Relaxed structures: Pm-3m NdCd(111) on P-3m1 PtS2(0001)

3 cells of NdCd(111) on 7 of PtS2(0001), with [1-21] along [5-4-10]; the film is strained by +0.5% and +0.5% in the plane and −0.3% along its normal. The learned potential PET-MAD placed the film on the substrate, for up to three pairs of terminations. DFT then relaxed up to 6 Å on each side of the interface, with the rest of the substrate held and the rest of the film rigid, and the same atoms of each slab alone.

The interface (18 Cd, 18 Nd, 35 Pt and 70 S atoms), relaxed in r2SCAN+rVV10:
141
Lattice="-1.7781 9.2391 0 -7.1123 -6.1594 0 0 0 51.2" pbc="T T F"
S -7.116 -2.06 6.78
S -3.56 -2.06 6.78
S -5.338 1.02 6.78
S -1.782 1.02 6.78
S -7.116 4.1 6.78
S -3.56 4.1 6.78
S -1.782 7.179 6.78
Pt -5.338 -3.087 8.017
Pt -7.116 -0.008 8.017
Pt -3.56 -0.008 8.017
Pt -5.338 3.072 8.017
Pt -1.782 3.072 8.017
Pt -3.56 6.152 8.017
Pt -1.782 9.232 8.017
S -7.116 -4.111 9.23
S -5.338 -1.031 9.23
S -1.782 -1.031 9.23
S -7.116 2.048 9.23
S -3.56 2.048 9.23
S -5.338 5.128 9.23
S -1.782 5.128 9.23
S -7.112 -2.053 11.863
S -3.556 -2.053 11.863
S -5.334 1.027 11.863
S -1.778 1.027 11.863
S -7.112 4.106 11.863
S -3.556 4.106 11.863
S -1.778 7.186 11.863
Pt -5.334 -3.08 13.088
Pt -7.112 0 13.088
Pt -3.556 0 13.088
Pt 0 0 13.088
Pt -5.334 3.08 13.088
Pt -1.778 3.08 13.088
Pt -3.556 6.159 13.088
S -7.112 -4.106 14.313
S -5.334 -1.027 14.313
S -1.778 -1.027 14.313
S -7.112 2.053 14.313
S -3.556 2.053 14.313
S -5.334 5.133 14.313
S -1.778 5.133 14.313
S -7.112 -2.053 16.957
S -3.556 -2.053 16.957
S -5.334 1.027 16.957
S -1.778 1.027 16.957
S -7.112 4.106 16.957
S -3.556 4.106 16.957
S -1.778 7.186 16.957
Pt -5.334 -3.08 18.182
Pt -7.112 0 18.182
Pt -3.556 0 18.182
Pt 0 0 18.182
Pt -5.334 3.08 18.182
Pt -1.778 3.08 18.182
Pt -3.556 6.159 18.182
S -7.112 -4.106 19.407
S -5.334 -1.027 19.407
S -1.778 -1.027 19.407
S -7.112 2.053 19.407
S -3.556 2.053 19.407
S -5.334 5.133 19.407
S -1.778 5.133 19.407
S -7.112 -2.053 22.05
S -3.556 -2.053 22.05
S -5.334 1.027 22.05
S -1.778 1.027 22.05
S -7.112 4.106 22.05
S -3.556 4.106 22.05
S -1.778 7.186 22.05
Pt -5.334 -3.08 23.275
Pt -7.112 0 23.275
Pt -3.556 0 23.275
Pt 0 0 23.275
Pt -5.334 3.08 23.275
Pt -1.778 3.08 23.275
Pt -3.556 6.159 23.275
S -7.112 -4.106 24.5
S -5.334 -1.027 24.5
S -1.778 -1.027 24.5
S -7.112 2.053 24.5
S -3.556 2.053 24.5
S -5.334 5.133 24.5
S -1.778 5.133 24.5
S -5.529 1.15 27.091
S -3.562 3.875 27.081
S -6.91 4.224 27.086
S -7.111 -2.045 27.167
S -3.472 -2.006 27.266
S -1.775 0.937 27.267
S -1.856 7.248 27.277
Pt -5.293 -3.057 28.391
Pt -7.145 0.036 28.397
Pt -1.785 3.044 28.386
Pt -5.335 3.088 28.415
Pt -3.525 -0.018 28.451
Pt -0.034 -0.001 28.471
Pt -3.551 6.216 28.472
S -7.087 -4.073 29.627
S -5.361 -1.005 29.628
S -1.779 5.107 29.625
S -3.574 2.034 29.673
S -7.124 2.09 29.689
S -5.302 5.139 29.684
S -1.779 -0.988 31.333
Nd -6.567 -5.67 31.784
Nd -4.225 0.256 31.782
Nd -3.41 5.514 31.781
Cd -7.076 -2.009 33.179
Cd -5.318 3.112 33.46
Cd -1.769 -0.984 33.887
Nd -4.366 -3.141 34.484
Nd -7.509 0.91 34.471
Nd -2.314 2.352 34.477
Cd -6.611 -5.299 35.28
Cd -4.498 0.053 35.265
Cd -3.073 5.367 35.286
Nd -7.103 -2.008 36.619
Nd -5.331 3.118 36.712
Nd -1.774 -0.99 36.856
Cd -4.142 -3.038 37.652
Cd -7.698 1.068 37.652
Cd -2.364 2.095 37.652
Nd -6.513 -5.091 38.752
Nd -4.735 0.042 38.752
Nd -2.957 5.175 38.752
Cd -7.107 -2.012 39.977
Cd -1.773 -0.986 39.977
Cd -5.329 3.121 39.977
Nd -4.137 -3.036 40.993
Nd -7.693 1.07 40.993
Nd -2.359 2.096 40.993
Cd -6.501 -5.089 42.388
Cd -4.723 0.044 42.388
Cd -2.945 5.176 42.388
Nd -7.093 -2.012 43.326
Nd -1.759 -0.985 43.326
Nd -5.315 3.121 43.326
Cd -4.131 -3.041 44.157
Cd -7.687 1.065 44.157
Cd -2.353 2.092 44.157

The strained slab of Pm-3m NdCd(111) alone (18 Cd and 18 Nd atoms), relaxed in r2SCAN+rVV10:
36
Lattice="-1.7781 9.2391 0 -7.1123 -6.1594 0 0 0 25.6" pbc="T T F"
Nd -6.478 -5.089 7.046
Nd -4.694 0.024 7.049
Nd -2.902 5.162 7.051
Cd -1.707 -1.001 7.937
Cd -5.266 3.105 7.924
Cd -7.038 -2.029 7.961
Nd -4.092 -3.052 9.088
Nd -7.662 1.073 9.091
Nd -2.342 2.083 9.093
Cd -6.494 -5.075 10.211
Cd -4.724 0.024 10.214
Cd -2.917 5.172 10.217
Nd -7.076 -2.015 11.318
Nd -1.742 -0.985 11.304
Nd -5.3 3.118 11.298
Cd -4.119 -3.037 12.351
Cd -7.675 1.069 12.351
Cd -2.341 2.096 12.351
Nd -6.489 -5.09 13.452
Nd -4.711 0.043 13.452
Nd -2.933 5.176 13.452
Cd -7.084 -2.011 14.677
Cd -1.749 -0.984 14.677
Cd -5.306 3.122 14.677
Nd -4.114 -3.035 15.692
Nd -7.67 1.071 15.692
Nd -2.335 2.098 15.692
Cd -6.478 -5.088 17.088
Cd -4.7 0.045 17.088
Cd -2.921 5.178 17.088
Nd -7.069 -2.01 18.025
Nd -1.735 -0.984 18.025
Nd -5.291 3.122 18.025
Cd -4.108 -3.04 18.857
Cd -7.664 1.066 18.857
Cd -2.329 2.093 18.857

The interface (18 Cd, 18 Nd, 35 Pt and 70 S atoms), relaxed in r2SCAN+rVV10:
141
Lattice="-1.7781 9.2391 0 -7.1123 -6.1594 0 0 0 50.4" pbc="T T F"
S -7.116 -2.06 6.69
S -3.56 -2.06 6.69
S -5.338 1.02 6.69
S -1.782 1.02 6.69
S -7.116 4.1 6.69
S -3.56 4.1 6.69
S -1.782 7.179 6.69
Pt -5.338 -3.087 7.926
Pt -7.116 -0.008 7.926
Pt -3.56 -0.008 7.926
Pt -5.338 3.072 7.926
Pt -1.782 3.072 7.926
Pt -3.56 6.152 7.926
Pt -1.782 9.232 7.926
S -7.116 -4.111 9.139
S -5.338 -1.031 9.139
S -1.782 -1.031 9.139
S -7.116 2.048 9.139
S -3.56 2.048 9.139
S -5.338 5.128 9.139
S -1.782 5.128 9.139
S -7.112 -2.053 11.773
S -3.556 -2.053 11.773
S -5.334 1.027 11.773
S -1.778 1.027 11.773
S -7.112 4.106 11.773
S -3.556 4.106 11.773
S -1.778 7.186 11.773
Pt -5.334 -3.08 12.998
Pt -7.112 0 12.998
Pt -3.556 0 12.998
Pt 0 0 12.998
Pt -5.334 3.08 12.998
Pt -1.778 3.08 12.998
Pt -3.556 6.159 12.998
S -7.112 -4.106 14.223
S -5.334 -1.027 14.223
S -1.778 -1.027 14.223
S -7.112 2.053 14.223
S -3.556 2.053 14.223
S -5.334 5.133 14.223
S -1.778 5.133 14.223
S -7.112 -2.053 16.866
S -3.556 -2.053 16.866
S -5.334 1.027 16.866
S -1.778 1.027 16.866
S -7.112 4.106 16.866
S -3.556 4.106 16.866
S -1.778 7.186 16.866
Pt -5.334 -3.08 18.091
Pt -7.112 0 18.091
Pt -3.556 0 18.091
Pt 0 0 18.091
Pt -5.334 3.08 18.091
Pt -1.778 3.08 18.091
Pt -3.556 6.159 18.091
S -7.112 -4.106 19.317
S -5.334 -1.027 19.317
S -1.778 -1.027 19.317
S -7.112 2.053 19.317
S -3.556 2.053 19.317
S -5.334 5.133 19.317
S -1.778 5.133 19.317
S -7.112 -2.053 21.96
S -3.556 -2.053 21.96
S -5.334 1.027 21.96
S -1.778 1.027 21.96
S -7.112 4.106 21.96
S -3.556 4.106 21.96
S -1.778 7.186 21.96
Pt -5.334 -3.08 23.185
Pt -7.112 0 23.185
Pt -3.556 0 23.185
Pt 0 0 23.185
Pt -5.334 3.08 23.185
Pt -1.778 3.08 23.185
Pt -3.556 6.159 23.185
S -7.112 -4.106 24.41
S -5.334 -1.027 24.41
S -1.778 -1.027 24.41
S -7.112 2.053 24.41
S -3.556 2.053 24.41
S -5.334 5.133 24.41
S -1.778 5.133 24.41
S -7.074 -2.204 26.96
S -1.918 1.079 26.965
S -3.448 4.212 26.964
S -3.558 -2.053 27.065
S -5.402 1.063 27.071
S -7.095 4.034 27.065
S -1.709 7.238 27.061
Pt -7.113 0.044 28.227
Pt -8.855 3.074 28.213
Pt -5.359 3.066 28.229
Pt -1.779 3.085 28.209
Pt -3.525 6.188 28.247
Pt -5.322 -3.119 28.255
Pt -3.593 0.019 28.251
S -7.154 -4.145 29.49
S -3.572 2.12 29.504
S -1.714 5.123 29.486
S -5.399 -1.037 29.564
S -1.753 -0.962 29.559
S -5.288 5.084 29.572
S -7.112 2.053 31.179
Cd -5.271 -3.406 31.603
Cd -3.866 0.131 31.597
Cd -3.3 6.374 31.599
Nd -7.138 -0.6 31.764
Nd -0.499 0.335 31.762
Nd -4.803 3.361 31.783
Cd -3.551 -2.031 33.523
Cd -1.76 3.08 33.524
Cd -7.126 2.041 33.814
Nd -5.904 -3.93 34.615
Nd -3.99 0.947 34.612
Nd -2.535 6.066 34.617
Cd -6.604 -0.911 35.472
Cd -1.037 0.018 35.474
Cd -4.791 3.972 35.537
Nd -3.563 -2.052 36.792
Nd -7.119 2.055 36.792
Nd -1.784 3.081 36.792
Cd -5.933 -4.105 37.893
Cd -4.155 1.028 37.893
Cd -2.377 6.161 37.893
Nd -6.521 -1.022 39.054
Nd -1.187 0.005 39.054
Nd -4.743 4.111 39.054
Cd -3.561 -2.052 40.238
Cd -7.117 2.055 40.238
Cd -1.783 3.081 40.238
Nd -5.926 -4.105 41.342
Nd -4.148 1.028 41.342
Nd -2.37 6.16 41.342
Cd -6.518 -1.028 42.429
Cd -1.184 -0.001 42.429
Cd -4.74 4.105 42.429
Nd -3.55 -2.053 43.483
Nd -7.106 2.053 43.483
Nd -1.772 3.079 43.483

The strained slab of Pm-3m NdCd(111) alone (18 Cd and 18 Nd atoms), relaxed in r2SCAN+rVV10:
36
Lattice="-1.7781 9.2391 0 -7.1123 -6.1594 0 0 0 25.6" pbc="T T F"
Cd -5.895 -4.105 6.948
Cd -4.117 1.028 6.948
Cd -2.339 6.161 6.948
Nd -6.488 -1.025 7.838
Nd -1.153 0.001 7.838
Nd -4.71 4.107 7.838
Cd -3.524 -2.052 8.718
Cd -7.08 2.055 8.718
Cd -1.746 3.081 8.718
Nd -5.896 -4.104 10.012
Nd -4.118 1.029 10.012
Nd -2.34 6.162 10.012
Cd -6.5 -1.019 11.1
Cd -1.166 0.008 11.1
Cd -4.722 4.114 11.1
Nd -3.533 -2.046 12.153
Nd -7.089 2.061 12.153
Nd -1.755 3.087 12.153
Cd -5.903 -4.099 13.253
Cd -4.125 1.034 13.253
Cd -2.347 6.167 13.253
Nd -6.491 -1.016 14.414
Nd -1.157 0.011 14.414
Nd -4.713 4.117 14.414
Cd -3.531 -2.046 15.599
Cd -7.087 2.06 15.599
Cd -1.753 3.087 15.599
Nd -5.896 -4.099 16.702
Nd -4.118 1.033 16.702
Nd -2.34 6.166 16.702
Cd -6.488 -1.022 17.79
Cd -1.154 0.004 17.79
Cd -4.71 4.111 17.79
Nd -3.52 -2.048 18.844
Nd -7.076 2.059 18.844
Nd -1.742 3.085 18.844
